Relaxed structures: HfSe2 on PtSSe

In the stack, the two sheets are strained by up to about 3% to share a cell.

The stack (Hf12Pt13S13Se37), relaxed in r2SCAN+rVV10:
75
Lattice="13.0008 0 0 -6.5004 11.259 0 0 0 23.1481" pbc="T T F"
S 7.504 0.287 6.999
S 3.998 1.154 6.999
S 0.499 2.021 7.001
S 10.001 2.888 6.998
S 6.499 3.753 6.999
S 2.996 4.617 7
S -0.5 5.486 6.999
S 9.001 6.356 7
S 5.5 7.217 7
S 2.002 8.083 6.999
S -1.5 8.95 7
S -5.001 9.816 7.002
S 4.501 10.681 7.002
Pt 0 0 8.229
Pt 9.503 0.866 8.223
Pt 6.001 1.731 8.219
Pt 2.498 2.596 8.225
Pt -0.999 3.465 8.225
Pt 8.5 4.333 8.22
Pt 4.998 5.195 8.222
Pt 1.5 6.063 8.225
Pt -1.999 6.93 8.225
Pt 7.499 7.797 8.227
Pt 4.001 8.661 8.226
Pt 0.502 9.525 8.223
Pt -3.001 10.392 8.226
Se 2.002 0.575 9.583
Se 11.503 1.449 9.579
Se 8.002 2.313 9.564
Se 4.5 3.17 9.57
Se 1 4.042 9.582
Se -2.502 4.913 9.576
Se 6.993 5.773 9.572
Se 3.496 6.638 9.58
Se 0.002 7.506 9.582
Se -3.501 8.37 9.582
Se 5.999 9.239 9.584
Se 2.504 10.107 9.577
Se -0.994 10.966 9.573
Se 4.638 0.173 13.037
Se 11.143 0.166 13.031
Se 1.392 2.048 13.028
Se 7.892 2.044 13.046
Se -1.854 3.918 13.033
Se 4.645 3.929 13.04
Se 1.394 5.801 13.027
Se 7.9 5.8 13.038
Se -1.857 7.675 13.027
Se 4.646 7.678 13.028
Se -5.107 9.553 13.026
Se 1.388 9.551 13.033
Hf 0.31 0.17 14.589
Hf 6.81 0.169 14.593
Hf 3.559 2.046 14.592
Hf 10.062 2.047 14.592
Hf 0.31 3.923 14.59
Hf 6.81 3.924 14.593
Hf -2.94 5.801 14.592
Hf 3.559 5.8 14.591
Hf 0.31 7.676 14.591
Hf 6.81 7.677 14.59
Hf -2.941 9.552 14.59
Hf 3.561 9.552 14.59
Se 2.476 0.17 16.147
Se 8.978 0.168 16.148
Se -0.773 2.045 16.148
Se 5.726 2.047 16.148
Se 2.476 3.923 16.148
Se 8.979 3.923 16.148
Se -0.773 5.799 16.147
Se 5.728 5.801 16.148
Se -4.023 7.677 16.148
Se 2.478 7.676 16.148
Se -0.774 9.552 16.148
Se 5.728 9.552 16.148
